Relaxed structures from a DFT study of these cases:
- a 2-atom Al cluster on bare Si(100), with buckled dimers (p(2×2))
- a single Al adatom on bare Si(100), with buckled dimers (p(2×2))
- a 3-atom Al cluster on bare Si(100), with buckled dimers (p(2×2))
- a 4-atom Al cluster on bare Si(100), with buckled dimers (p(2×2))
- a 5-atom Al cluster on bare Si(100), with buckled dimers (p(2×2))
- a 6-atom Al cluster on bare Si(100), with buckled dimers (p(2×2))

They can include metastable forms and reference structures, such as a clean host or a free molecule. Learned potentials proposed many of the starting structures, and made any amorphous part.

A slab (Al3H16Si56), relaxed in rev-vdW-DF2 with the first 32 atoms held:
75
Lattice="10.8715 0 0 0 10.8715 0 0 0 27.7" pbc="T T F"
H 0.814 0.798 2.007
H 6.227 0.815 2
H 1.92 1.904 2.007
H 7.338 1.927 2
H 3.515 3.532 2.007
H 8.969 3.509 2
H 4.622 4.638 2.007
H 10.08 4.621 2
H 6.25 6.233 2.007
H 0.791 6.251 2
H 7.356 7.34 2.007
H 1.903 7.362 2
H 3.533 8.945 2
H 8.951 8.968 2.007
H 4.644 10.056 2
H 10.057 10.074 2.007
Si 0 0 2.928
Si 5.436 0 2.928
Si 2.718 2.718 2.928
Si 8.154 2.718 2.928
Si 0 5.436 2.928
Si 5.436 5.436 2.928
Si 2.718 8.154 2.928
Si 8.154 8.154 2.928
Si 4.077 1.359 4.287
Si 9.513 1.359 4.287
Si 1.359 4.077 4.287
Si 6.795 4.077 4.287
Si 4.077 6.795 4.287
Si 9.513 6.795 4.287
Si 1.359 9.513 4.287
Si 6.795 9.513 4.287
Si 8.152 0.015 5.656
Si 5.455 2.712 5.656
Si 10.832 2.744 5.656
Si 8.177 5.4 5.655
Si 2.695 5.472 5.654
Si 0.04 8.128 5.655
Si 5.417 8.16 5.657
Si 2.72 10.856 5.657
Si 4.083 4.113 6.95
Si 1.32 1.354 6.951
Si 6.789 6.758 6.951
Si 9.552 9.517 6.951
Si 6.819 1.379 7.072
Si 9.504 4.071 7.119
Si 1.368 6.801 7.118
Si 4.054 9.493 7.074
Si 2.663 2.773 8.211
Si 8.21 8.098 8.212
Si 0 0 8.344
Si 5.436 5.435 8.342
Si 5.438 0.001 8.398
Si 8.15 2.713 8.547
Si 0.001 5.436 8.507
Si 2.722 8.158 8.548
Si 3.992 1.447 9.576
Si 6.881 9.425 9.576
Si 9.544 1.271 9.84
Si 1.412 4.021 9.781
Si 6.707 4.106 9.837
Si 4.166 6.766 9.838
Si 9.461 6.85 9.782
Si 1.33 9.601 9.84
Si 2.288 0.551 11.011
Si 0.534 2.196 10.961
Si 4.888 3.148 11.016
Si 3.244 4.9 10.951
Si 7.631 5.97 10.953
Si 5.985 7.723 11.015
Si 10.34 8.676 10.962
Si 8.586 10.32 11.011
Al 4.39 1.042 12.303
Al 6.481 9.825 12.302
Al 5.497 0.057 14.497

A slab (Al4H16Si56), relaxed in r2SCAN+rVV10 with the first 32 atoms held:
76
Lattice="10.8715 0 0 0 10.8715 0 0 0 27.7" pbc="T T F"
H 0.814 0.798 2.007
H 6.227 0.815 2
H 1.92 1.904 2.007
H 7.338 1.927 2
H 3.515 3.532 2.007
H 8.969 3.509 2
H 4.622 4.638 2.007
H 10.08 4.621 2
H 6.25 6.233 2.007
H 0.791 6.251 2
H 7.356 7.34 2.007
H 1.903 7.362 2
H 3.533 8.945 2
H 8.951 8.968 2.007
H 4.644 10.056 2
H 10.057 10.074 2.007
Si 0 0 2.928
Si 5.436 0 2.928
Si 2.718 2.718 2.928
Si 8.154 2.718 2.928
Si 0 5.436 2.928
Si 5.436 5.436 2.928
Si 2.718 8.154 2.928
Si 8.154 8.154 2.928
Si 4.077 1.359 4.287
Si 9.513 1.359 4.287
Si 1.359 4.077 4.287
Si 6.795 4.077 4.287
Si 4.077 6.795 4.287
Si 9.513 6.795 4.287
Si 1.359 9.513 4.287
Si 6.795 9.513 4.287
Si 8.158 0.021 5.645
Si 5.463 2.705 5.644
Si 8.171 5.404 5.64
Si 5.394 8.167 5.644
Si 2.719 10.864 5.643
Si 10.832 2.748 5.654
Si 2.702 5.467 5.658
Si 0.043 8.121 5.65
Si 1.325 1.356 6.934
Si 4.088 4.089 6.934
Si 6.77 6.766 6.904
Si 9.566 9.53 6.921
Si 6.836 1.39 7.058
Si 9.505 4.093 7.099
Si 1.364 6.787 7.115
Si 4.024 9.489 7.06
Si 8.184 8.123 8.13
Si 2.668 2.772 8.223
Si 5.423 0.006 8.337
Si 5.457 5.398 8.314
Si 0.027 10.868 8.318
Si 8.191 2.718 8.53
Si 10.87 5.434 8.519
Si 2.677 8.171 8.553
Si 6.837 9.417 9.49
Si 3.985 1.404 9.553
Si 9.402 6.899 9.69
Si 9.695 1.372 9.777
Si 1.281 3.893 9.82
Si 6.72 4.079 9.838
Si 4.158 6.758 9.787
Si 1.293 9.615 9.886
Si 3.32 4.704 10.561
Si 8.6 10.405 10.773
Si 6.006 7.708 10.932
Si 4.955 3.031 11.049
Si 7.668 5.95 10.985
Si 10.238 8.698 11.019
Si 2.275 0.582 11.058
Si 0.447 2.239 11.328
Al 4.522 0.763 12.101
Al 6.573 9.802 12.191
Al 8.391 7.596 12.647
Al 9.348 9.938 13.282

A slab (Al4H16Si56), relaxed in r2SCAN+rVV10 with the first 32 atoms held:
76
Lattice="10.8715 0 0 0 10.8715 0 0 0 27.7" pbc="T T F"
H 0.814 0.798 2.007
H 6.227 0.815 2
H 1.92 1.904 2.007
H 7.338 1.927 2
H 3.515 3.532 2.007
H 8.969 3.509 2
H 4.622 4.638 2.007
H 10.08 4.621 2
H 6.25 6.233 2.007
H 0.791 6.251 2
H 7.356 7.34 2.007
H 1.903 7.362 2
H 3.533 8.945 2
H 8.951 8.968 2.007
H 4.644 10.056 2
H 10.057 10.074 2.007
Si 0 0 2.928
Si 5.436 0 2.928
Si 2.718 2.718 2.928
Si 8.154 2.718 2.928
Si 0 5.436 2.928
Si 5.436 5.436 2.928
Si 2.718 8.154 2.928
Si 8.154 8.154 2.928
Si 4.077 1.359 4.287
Si 9.513 1.359 4.287
Si 1.359 4.077 4.287
Si 6.795 4.077 4.287
Si 4.077 6.795 4.287
Si 9.513 6.795 4.287
Si 1.359 9.513 4.287
Si 6.795 9.513 4.287
Si 5.469 2.705 5.641
Si 10.832 2.747 5.649
Si 0.044 8.135 5.648
Si 5.405 8.164 5.648
Si 2.719 10.849 5.648
Si 8.163 0.008 5.653
Si 8.158 5.404 5.653
Si 2.705 5.468 5.652
Si 1.31 1.337 6.923
Si 4.108 4.104 6.921
Si 6.773 6.772 6.941
Si 9.562 9.515 6.952
Si 6.824 1.368 7.052
Si 9.49 4.077 7.097
Si 1.376 6.811 7.095
Si 4.047 9.49 7.068
Si 2.705 2.728 8.142
Si 8.185 8.115 8.201
Si 10.863 0.036 8.358
Si 5.396 5.462 8.351
Si 5.462 10.848 8.375
Si 8.142 2.705 8.525
Si 10.853 5.461 8.455
Si 2.687 8.192 8.551
Si 4.04 1.419 9.539
Si 1.425 4.004 9.606
Si 6.905 9.443 9.589
Si 6.684 4.074 9.824
Si 4.123 6.801 9.847
Si 9.56 6.96 9.762
Si 1.241 9.583 9.85
Si 9.485 1.254 9.852
Si 7.539 6.128 10.523
Si 2.277 0.609 10.873
Si 0.483 2.264 10.91
Si 4.794 3.159 10.941
Si 3.138 4.939 10.951
Si 5.944 7.789 11.025
Si 8.601 10.263 11.045
Si 10.406 8.628 11.211
Al 2.151 3.22 12.429
Al 4.167 1.239 12.459
Al 6.598 9.805 12.47
Al 5.323 0.023 14.412

A slab (Al4H16Si56), relaxed in r2SCAN+rVV10 with the first 32 atoms held:
76
Lattice="10.8715 0 0 0 10.8715 0 0 0 27.7" pbc="T T F"
H 0.814 0.798 2.007
H 6.227 0.815 2
H 1.92 1.904 2.007
H 7.338 1.927 2
H 3.515 3.532 2.007
H 8.969 3.509 2
H 4.622 4.638 2.007
H 10.08 4.621 2
H 6.25 6.233 2.007
H 0.791 6.251 2
H 7.356 7.34 2.007
H 1.903 7.362 2
H 3.533 8.945 2
H 8.951 8.968 2.007
H 4.644 10.056 2
H 10.057 10.074 2.007
Si 0 0 2.928
Si 5.436 0 2.928
Si 2.718 2.718 2.928
Si 8.154 2.718 2.928
Si 0 5.436 2.928
Si 5.436 5.436 2.928
Si 2.718 8.154 2.928
Si 8.154 8.154 2.928
Si 4.077 1.359 4.287
Si 9.513 1.359 4.287
Si 1.359 4.077 4.287
Si 6.795 4.077 4.287
Si 4.077 6.795 4.287
Si 9.513 6.795 4.287
Si 1.359 9.513 4.287
Si 6.795 9.513 4.287
Si 5.473 2.686 5.647
Si 10.833 2.75 5.647
Si 2.711 5.445 5.648
Si 8.168 5.418 5.646
Si 0.035 8.117 5.642
Si 5.404 8.19 5.648
Si 2.728 10.862 5.647
Si 8.138 0.018 5.651
Si 1.34 1.37 6.921
Si 4.1 4.069 6.924
Si 6.787 6.806 6.913
Si 9.526 9.497 6.91
Si 6.811 1.362 7.099
Si 9.492 4.077 7.091
Si 1.369 6.776 7.079
Si 4.064 9.534 7.085
Si 10.835 0.023 8.244
Si 2.721 2.717 8.248
Si 8.183 8.126 8.231
Si 5.457 5.433 8.252
Si 5.422 0.019 8.493
Si 8.141 2.736 8.529
Si 0.016 5.411 8.476
Si 2.699 8.166 8.475
Si 4.144 6.764 9.727
Si 9.465 6.84 9.727
Si 6.878 9.432 9.664
Si 1.25 9.564 9.742
Si 9.628 1.345 9.758
Si 4.088 1.514 9.79
Si 1.343 3.92 9.775
Si 6.66 4.128 9.788
Si 2.012 0.749 10.52
Si 3.406 4.699 10.524
Si 8.648 10.425 10.943
Si 7.716 5.883 10.97
Si 5.94 7.647 10.964
Si 10.362 8.61 10.987
Si 0.399 2.281 11.229
Si 5.021 3.165 11.235
Al 6.721 9.609 12.453
Al 7.254 6.962 13.087
Al 9.332 9.18 13.11
Al 7.417 8.857 14.8

A slab (Al4H16Si56), relaxed in r2SCAN+rVV10 with the first 32 atoms held:
76
Lattice="10.8715 0 0 0 10.8715 0 0 0 27.7" pbc="T T F"
H 0.814 0.798 2.007
H 6.227 0.815 2
H 1.92 1.904 2.007
H 7.338 1.927 2
H 3.515 3.532 2.007
H 8.969 3.509 2
H 4.622 4.638 2.007
H 10.08 4.621 2
H 6.25 6.233 2.007
H 0.791 6.251 2
H 7.356 7.34 2.007
H 1.903 7.362 2
H 3.533 8.945 2
H 8.951 8.968 2.007
H 4.644 10.056 2
H 10.057 10.074 2.007
Si 0 0 2.928
Si 5.436 0 2.928
Si 2.718 2.718 2.928
Si 8.154 2.718 2.928
Si 0 5.436 2.928
Si 5.436 5.436 2.928
Si 2.718 8.154 2.928
Si 8.154 8.154 2.928
Si 4.077 1.359 4.287
Si 9.513 1.359 4.287
Si 1.359 4.077 4.287
Si 6.795 4.077 4.287
Si 4.077 6.795 4.287
Si 9.513 6.795 4.287
Si 1.359 9.513 4.287
Si 6.795 9.513 4.287
Si 5.476 2.679 5.645
Si 10.844 2.722 5.648
Si 8.171 5.414 5.625
Si 2.719 5.451 5.641
Si 5.396 8.189 5.646
Si 2.735 10.851 5.637
Si 8.13 0.035 5.653
Si 0.012 8.152 5.653
Si 1.344 1.324 6.931
Si 4.11 4.065 6.916
Si 6.789 6.793 6.89
Si 1.386 6.817 7.049
Si 9.509 9.549 6.952
Si 6.801 1.357 7.122
Si 9.464 4.043 7.058
Si 4.073 9.548 7.096
Si 2.748 2.682 8.19
Si 5.509 5.389 8.229
Si 8.073 8.211 8.203
Si 10.849 5.435 8.342
Si 0.003 10.869 8.325
Si 5.414 0.033 8.536
Si 2.718 8.191 8.485
Si 8.134 2.715 8.559
Si 1.36 3.963 9.537
Si 9.422 6.884 9.529
Si 4.24 6.755 9.596
Si 9.611 1.321 9.823
Si 3.986 1.49 9.782
Si 1.271 9.546 9.826
Si 6.853 9.466 9.791
Si 6.72 4.165 9.852
Si 3.169 4.977 10.718
Si 2.167 0.566 10.925
Si 8.717 10.302 10.94
Si 0.52 2.299 11.047
Si 7.792 5.937 11.022
Si 5.994 7.609 10.988
Si 10.353 8.527 11.024
Si 4.844 3.299 11.072
Al 10.056 6.287 12.078
Al 1.119 4.377 12.284
Al 4.61 6.337 12.546
Al 3.636 4.048 13.187

A slab (Al4H16Si56), relaxed in r2SCAN+rVV10 with the first 32 atoms held:
76
Lattice="10.8715 0 0 0 10.8715 0 0 0 27.7" pbc="T T F"
H 0.814 0.798 2.007
H 6.227 0.815 2
H 1.92 1.904 2.007
H 7.338 1.927 2
H 3.515 3.532 2.007
H 8.969 3.509 2
H 4.622 4.638 2.007
H 10.08 4.621 2
H 6.25 6.233 2.007
H 0.791 6.251 2
H 7.356 7.34 2.007
H 1.903 7.362 2
H 3.533 8.945 2
H 8.951 8.968 2.007
H 4.644 10.056 2
H 10.057 10.074 2.007
Si 0 0 2.928
Si 5.436 0 2.928
Si 2.718 2.718 2.928
Si 8.154 2.718 2.928
Si 0 5.436 2.928
Si 5.436 5.436 2.928
Si 2.718 8.154 2.928
Si 8.154 8.154 2.928
Si 4.077 1.359 4.287
Si 9.513 1.359 4.287
Si 1.359 4.077 4.287
Si 6.795 4.077 4.287
Si 4.077 6.795 4.287
Si 9.513 6.795 4.287
Si 1.359 9.513 4.287
Si 6.795 9.513 4.287
Si 8.162 0.01 5.645
Si 5.469 2.704 5.636
Si 10.833 2.747 5.644
Si 8.16 5.404 5.647
Si 2.7 5.472 5.643
Si 0.044 8.135 5.642
Si 5.404 8.164 5.644
Si 2.72 10.849 5.643
Si 1.312 1.339 6.917
Si 4.101 4.104 6.909
Si 6.774 6.771 6.936
Si 9.566 9.523 6.942
Si 6.824 1.366 7.047
Si 9.491 4.077 7.093
Si 1.374 6.812 7.092
Si 4.047 9.489 7.064
Si 2.706 2.726 8.131
Si 8.2 8.109 8.185
Si -0.001 0.029 8.343
Si 5.398 5.454 8.327
Si 10.851 5.461 8.449
Si 5.463 10.845 8.366
Si 8.148 2.7 8.514
Si 2.684 8.192 8.542
Si 4.037 1.419 9.525
Si 1.425 3.998 9.6
Si 6.92 9.44 9.568
Si 9.497 1.248 9.844
Si 6.685 4.076 9.802
Si 4.122 6.786 9.828
Si 9.565 6.969 9.761
Si 1.234 9.578 9.849
Si 7.541 6.127 10.495
Si 2.269 0.608 10.855
Si 0.483 2.268 10.914
Si 4.801 3.162 10.924
Si 3.137 4.931 10.948
Si 5.944 7.771 10.981
Si 8.627 10.251 11.012
Si 10.425 8.612 11.242
Al 4.181 1.233 12.423
Al 2.179 3.189 12.416
Al 6.612 9.781 12.416
Al 5.321 10.846 14.366

A slab (Al4H16Si56), relaxed in r2SCAN+rVV10 with the first 32 atoms held:
76
Lattice="10.8715 0 0 0 10.8715 0 0 0 27.7" pbc="T T F"
H 0.814 0.798 2.007
H 6.227 0.815 2
H 1.92 1.904 2.007
H 7.338 1.927 2
H 3.515 3.532 2.007
H 8.969 3.509 2
H 4.622 4.638 2.007
H 10.08 4.621 2
H 6.25 6.233 2.007
H 0.791 6.251 2
H 7.356 7.34 2.007
H 1.903 7.362 2
H 3.533 8.945 2
H 8.951 8.968 2.007
H 4.644 10.056 2
H 10.057 10.074 2.007
Si 0 0 2.928
Si 5.436 0 2.928
Si 2.718 2.718 2.928
Si 8.154 2.718 2.928
Si 0 5.436 2.928
Si 5.436 5.436 2.928
Si 2.718 8.154 2.928
Si 8.154 8.154 2.928
Si 4.077 1.359 4.287
Si 9.513 1.359 4.287
Si 1.359 4.077 4.287
Si 6.795 4.077 4.287
Si 4.077 6.795 4.287
Si 9.513 6.795 4.287
Si 1.359 9.513 4.287
Si 6.795 9.513 4.287
Si 5.471 2.683 5.637
Si 10.858 2.743 5.649
Si 8.165 5.419 5.639
Si 2.68 5.462 5.643
Si 0.027 8.132 5.646
Si 5.398 8.2 5.641
Si 2.736 10.857 5.642
Si 8.144 0 5.651
Si 1.365 1.356 6.94
Si 4.073 4.07 6.885
Si 6.787 6.82 6.9
Si 9.515 9.481 6.948
Si 6.798 1.333 7.076
Si 9.521 4.091 7.069
Si 1.355 6.805 7.098
Si 4.061 9.536 7.092
Si 2.784 2.692 8.248
Si 5.382 5.474 8.181
Si 8.152 8.114 8.267
Si 0.004 10.862 8.253
Si 8.164 2.716 8.431
Si 10.841 5.471 8.498
Si 2.711 8.171 8.498
Si 5.454 10.848 8.504
Si 6.721 4.194 9.561
Si 9.591 1.305 9.704
Si 1.438 4.023 9.673
Si 6.813 9.333 9.724
Si 4.077 1.44 9.795
Si 9.368 6.809 9.832
Si 4.27 6.898 9.768
Si 1.274 9.583 9.773
Si 3.463 4.861 10.465
Si 2.217 0.533 10.925
Si 0.54 2.263 10.945
Si 10.296 8.686 10.923
Si 8.568 10.371 10.896
Si 5.084 3.232 11.012
Si 7.495 5.918 11.014
Si 5.878 7.763 11.267
Al 7.176 3.858 12.372
Al 8.065 0.94 12.786
Al 9.95 2.835 12.815
Al 8.155 2.729 14.54

A slab (Al4H16Si56), relaxed in PBEsol with the first 32 atoms held:
76
Lattice="10.8715 0 0 0 10.8715 0 0 0 27.7" pbc="T T F"
H 0.814 0.798 2.007
H 6.227 0.815 2
H 1.92 1.904 2.007
H 7.338 1.927 2
H 3.515 3.532 2.007
H 8.969 3.509 2
H 4.622 4.638 2.007
H 10.08 4.621 2
H 6.25 6.233 2.007
H 0.791 6.251 2
H 7.356 7.34 2.007
H 1.903 7.362 2
H 3.533 8.945 2
H 8.951 8.968 2.007
H 4.644 10.056 2
H 10.057 10.074 2.007
Si 0 0 2.928
Si 5.436 0 2.928
Si 2.718 2.718 2.928
Si 8.154 2.718 2.928
Si 0 5.436 2.928
Si 5.436 5.436 2.928
Si 2.718 8.154 2.928
Si 8.154 8.154 2.928
Si 4.077 1.359 4.287
Si 9.513 1.359 4.287
Si 1.359 4.077 4.287
Si 6.795 4.077 4.287
Si 4.077 6.795 4.287
Si 9.513 6.795 4.287
Si 1.359 9.513 4.287
Si 6.795 9.513 4.287
Si 8.13 0.037 5.648
Si 5.478 2.677 5.642
Si 10.844 2.723 5.644
Si 8.172 5.412 5.62
Si 2.721 5.451 5.636
Si 0.013 8.152 5.649
Si 5.394 8.19 5.64
Si 2.737 10.848 5.632
Si 1.344 1.321 6.922
Si 4.114 4.068 6.909
Si 6.784 6.789 6.877
Si 9.51 9.55 6.944
Si 9.461 4.039 7.047
Si 1.393 6.82 7.038
Si 6.803 1.356 7.114
Si 4.074 9.545 7.086
Si 2.752 2.679 8.175
Si 5.51 5.389 8.223
Si 8.063 8.214 8.181
Si 10.85 5.438 8.315
Si 0.003 10.87 8.318
Si 5.417 0.028 8.518
Si 8.133 2.716 8.545
Si 2.721 8.191 8.474
Si 1.352 3.963 9.507
Si 9.418 6.878 9.493
Si 4.249 6.765 9.588
Si 9.609 1.327 9.805
Si 3.999 1.488 9.758
Si 6.725 4.167 9.835
Si 1.273 9.542 9.806
Si 6.853 9.466 9.771
Si 3.183 4.959 10.666
Si 2.163 0.577 10.873
Si 8.731 10.29 10.891
Si 0.525 2.3 11.019
Si 4.851 3.297 11.04
Si 7.795 5.939 10.999
Si 6.011 7.604 10.973
Si 10.349 8.519 10.983
Al 10.055 6.275 12.045
Al 1.141 4.393 12.238
Al 4.672 6.244 12.515
Al 3.632 3.978 13.174

A slab (Al4H16Si56), relaxed in rev-vdW-DF2 with the first 32 atoms held:
76
Lattice="10.8715 0 0 0 10.8715 0 0 0 27.7" pbc="T T F"
H 0.814 0.798 2.007
H 6.227 0.815 2
H 1.92 1.904 2.007
H 7.338 1.927 2
H 3.515 3.532 2.007
H 8.969 3.509 2
H 4.622 4.638 2.007
H 10.08 4.621 2
H 6.25 6.233 2.007
H 0.791 6.251 2
H 7.356 7.34 2.007
H 1.903 7.362 2
H 3.533 8.945 2
H 8.951 8.968 2.007
H 4.644 10.056 2
H 10.057 10.074 2.007
Si 0 0 2.928
Si 5.436 0 2.928
Si 2.718 2.718 2.928
Si 8.154 2.718 2.928
Si 0 5.436 2.928
Si 5.436 5.436 2.928
Si 2.718 8.154 2.928
Si 8.154 8.154 2.928
Si 4.077 1.359 4.287
Si 9.513 1.359 4.287
Si 1.359 4.077 4.287
Si 6.795 4.077 4.287
Si 4.077 6.795 4.287
Si 9.513 6.795 4.287
Si 1.359 9.513 4.287
Si 6.795 9.513 4.287
Si 8.171 5.415 5.635
Si 2.734 10.85 5.647
Si 8.133 0.034 5.663
Si 5.477 2.679 5.655
Si 10.844 2.724 5.658
Si 2.72 5.45 5.652
Si 0.014 8.149 5.662
Si 5.395 8.189 5.654
Si 1.343 1.325 6.949
Si 4.114 4.065 6.937
Si 6.784 6.792 6.906
Si 9.513 9.546 6.97
Si 6.804 1.357 7.137
Si 9.466 4.045 7.076
Si 1.386 6.814 7.066
Si 4.072 9.545 7.111
Si 2.748 2.681 8.216
Si 8.071 8.21 8.225
Si 5.511 5.389 8.261
Si 10.849 5.437 8.371
Si 0.006 10.867 8.356
Si 2.719 8.186 8.509
Si 5.416 0.03 8.555
Si 8.137 2.716 8.582
Si 1.362 3.963 9.573
Si 4.239 6.756 9.636
Si 9.415 6.88 9.566
Si 3.992 1.485 9.812
Si 6.851 9.467 9.822
Si 9.608 1.323 9.859
Si 6.726 4.163 9.885
Si 1.279 9.538 9.862
Si 3.172 4.973 10.765
Si 2.18 0.556 10.976
Si 5.985 7.613 11.037
Si 8.707 10.31 10.997
Si 0.523 2.299 11.092
Si 4.858 3.288 11.112
Si 7.789 5.935 11.072
Si 10.351 8.526 11.059
Al 10.052 6.282 12.165
Al 1.129 4.385 12.351
Al 4.599 6.347 12.645
Al 3.66 3.99 13.278

A slab (Al4H16Si56), relaxed in PBEsol with the first 32 atoms held:
76
Lattice="10.8715 0 0 0 10.8715 0 0 0 27.7" pbc="T T F"
H 0.814 0.798 2.007
H 6.227 0.815 2
H 1.92 1.904 2.007
H 7.338 1.927 2
H 3.515 3.532 2.007
H 8.969 3.509 2
H 4.622 4.638 2.007
H 10.08 4.621 2
H 6.25 6.233 2.007
H 0.791 6.251 2
H 7.356 7.34 2.007
H 1.903 7.362 2
H 3.533 8.945 2
H 8.951 8.968 2.007
H 4.644 10.056 2
H 10.057 10.074 2.007
Si 0 0 2.928
Si 5.436 0 2.928
Si 2.718 2.718 2.928
Si 8.154 2.718 2.928
Si 0 5.436 2.928
Si 5.436 5.436 2.928
Si 2.718 8.154 2.928
Si 8.154 8.154 2.928
Si 4.077 1.359 4.287
Si 9.513 1.359 4.287
Si 1.359 4.077 4.287
Si 6.795 4.077 4.287
Si 4.077 6.795 4.287
Si 9.513 6.795 4.287
Si 1.359 9.513 4.287
Si 6.795 9.513 4.287
Si 8.165 0.009 5.639
Si 5.467 2.705 5.631
Si 10.834 2.748 5.643
Si 8.161 5.403 5.646
Si 2.7 5.47 5.641
Si 0.045 8.133 5.638
Si 5.405 8.161 5.641
Si 2.719 10.849 5.639
Si 1.311 1.336 6.916
Si 4.103 4.104 6.908
Si 6.769 6.766 6.937
Si 9.572 9.528 6.936
Si 6.829 1.371 7.027
Si 9.492 4.077 7.087
Si 1.374 6.81 7.084
Si 4.04 9.481 7.051
Si 2.701 2.729 8.13
Si 8.206 8.107 8.172
Si 10.869 0.035 8.346
Si 5.397 5.45 8.332
Si 5.471 10.84 8.326
Si 10.847 5.468 8.437
Si 8.145 2.699 8.498
Si 2.677 8.193 8.531
Si 4.057 1.408 9.498
Si 6.915 9.446 9.541
Si 1.419 4.008 9.593
Si 9.577 6.988 9.746
Si 9.477 1.243 9.83
Si 6.688 4.068 9.793
Si 4.118 6.792 9.812
Si 1.225 9.569 9.843
Si 7.526 6.151 10.412
Si 2.255 0.618 10.8
Si 0.47 2.267 10.884
Si 4.787 3.17 10.891
Si 3.134 4.939 10.941
Si 5.94 7.781 10.954
Si 8.629 10.236 10.99
Si 10.42 8.615 11.255
Al 4.203 1.195 12.345
Al 2.212 3.142 12.382
Al 6.582 9.818 12.357
Al 5.282 10.82 14.36

A slab (Al4H16Si56), relaxed in rev-vdW-DF2 with the first 32 atoms held:
76
Lattice="10.8715 0 0 0 10.8715 0 0 0 27.7" pbc="T T F"
H 0.814 0.798 2.007
H 6.227 0.815 2
H 1.92 1.904 2.007
H 7.338 1.927 2
H 3.515 3.532 2.007
H 8.969 3.509 2
H 4.622 4.638 2.007
H 10.08 4.621 2
H 6.25 6.233 2.007
H 0.791 6.251 2
H 7.356 7.34 2.007
H 1.903 7.362 2
H 3.533 8.945 2
H 8.951 8.968 2.007
H 4.644 10.056 2
H 10.057 10.074 2.007
Si 0 0 2.928
Si 5.436 0 2.928
Si 2.718 2.718 2.928
Si 8.154 2.718 2.928
Si 0 5.436 2.928
Si 5.436 5.436 2.928
Si 2.718 8.154 2.928
Si 8.154 8.154 2.928
Si 4.077 1.359 4.287
Si 9.513 1.359 4.287
Si 1.359 4.077 4.287
Si 6.795 4.077 4.287
Si 4.077 6.795 4.287
Si 9.513 6.795 4.287
Si 1.359 9.513 4.287
Si 6.795 9.513 4.287
Si 5.468 2.704 5.647
Si 8.162 0.01 5.654
Si 10.834 2.745 5.655
Si 8.159 5.403 5.656
Si 2.701 5.471 5.654
Si 0.045 8.135 5.651
Si 5.405 8.163 5.656
Si 2.719 10.85 5.654
Si 1.31 1.336 6.943
Si 4.102 4.104 6.933
Si 6.775 6.77 6.958
Si 9.567 9.524 6.959
Si 6.822 1.365 7.062
Si 9.491 4.077 7.108
Si 1.375 6.812 7.108
Si 4.046 9.489 7.082
Si 2.703 2.727 8.166
Si 8.201 8.112 8.211
Si 10.869 0.026 8.38
Si 5.398 5.455 8.362
Si 5.464 10.845 8.392
Si 8.147 2.697 8.535
Si 10.846 5.466 8.47
Si 2.682 8.195 8.568
Si 4.041 1.42 9.566
Si 1.415 4.006 9.636
Si 6.92 9.442 9.607
Si 6.69 4.068 9.841
Si 9.576 6.984 9.796
Si 9.484 1.244 9.882
Si 4.117 6.789 9.866
Si 1.226 9.565 9.894
Si 7.546 6.13 10.536
Si 2.268 0.602 10.896
Si 0.473 2.273 10.954
Si 4.804 3.16 10.978
Si 3.127 4.935 10.999
Si 5.939 7.781 11.036
Si 8.625 10.243 11.07
Si 10.441 8.592 11.34
Al 4.175 1.232 12.502
Al 2.157 3.194 12.512
Al 6.606 9.795 12.504
Al 5.303 10.848 14.489

A slab (Al5H16Si56, net moment 1 μB), relaxed in r2SCAN+rVV10 with the first 32 atoms held:
77
Lattice="10.8715 0 0 0 10.8715 0 0 0 27.7" pbc="T T F"
H 0.814 0.798 2.007
H 6.227 0.815 2
H 1.92 1.904 2.007
H 7.338 1.927 2
H 3.515 3.532 2.007
H 8.969 3.509 2
H 4.622 4.638 2.007
H 10.08 4.621 2
H 6.25 6.233 2.007
H 0.791 6.251 2
H 7.356 7.34 2.007
H 1.903 7.362 2
H 3.533 8.945 2
H 8.951 8.968 2.007
H 4.644 10.056 2
H 10.057 10.074 2.007
Si 0 0 2.928
Si 5.436 0 2.928
Si 2.718 2.718 2.928
Si 8.154 2.718 2.928
Si 0 5.436 2.928
Si 5.436 5.436 2.928
Si 2.718 8.154 2.928
Si 8.154 8.154 2.928
Si 4.077 1.359 4.287
Si 9.513 1.359 4.287
Si 1.359 4.077 4.287
Si 6.795 4.077 4.287
Si 4.077 6.795 4.287
Si 9.513 6.795 4.287
Si 1.359 9.513 4.287
Si 6.795 9.513 4.287
Si 8.117 0.012 5.644
Si 5.441 2.686 5.649
Si 10.855 2.758 5.638
Si 2.69 5.437 5.649
Si 8.184 5.432 5.644
Si 0.016 8.113 5.644
Si 5.428 8.189 5.643
Si 2.754 10.86 5.638
Si 1.388 1.392 6.902
Si 4.035 4.031 6.949
Si 6.835 6.838 6.932
Si 9.474 9.47 6.913
Si 6.762 1.336 7.083
Si 9.54 4.113 7.077
Si 1.339 6.758 7.083
Si 4.109 9.543 7.077
Si 5.439 5.438 8.139
Si 10.869 10.869 8.097
Si 2.691 2.691 8.352
Si 8.157 2.723 8.379
Si 2.723 8.157 8.378
Si 8.165 8.165 8.354
Si 5.436 -0.001 8.575
Si 0 5.436 8.575
Si 9.605 1.27 9.546
Si 1.27 9.605 9.546
Si 6.755 4.196 9.584
Si 4.196 6.755 9.584
Si 3.946 1.381 9.871
Si 1.381 3.946 9.871
Si 9.459 6.888 9.868
Si 6.888 9.459 9.869
Si 4.966 3.277 10.898
Si 3.277 4.966 10.898
Si 7.613 5.922 11.025
Si 5.923 7.612 11.025
Si 10.473 8.728 11.038
Si 8.727 10.473 11.039
Si 2.124 0.376 11.077
Si 0.376 2.124 11.077
Al 8.983 1.835 12.113
Al 1.834 8.983 12.112
Al 7.119 3.829 12.256
Al 3.828 7.119 12.253
Al 4.611 4.609 13.151
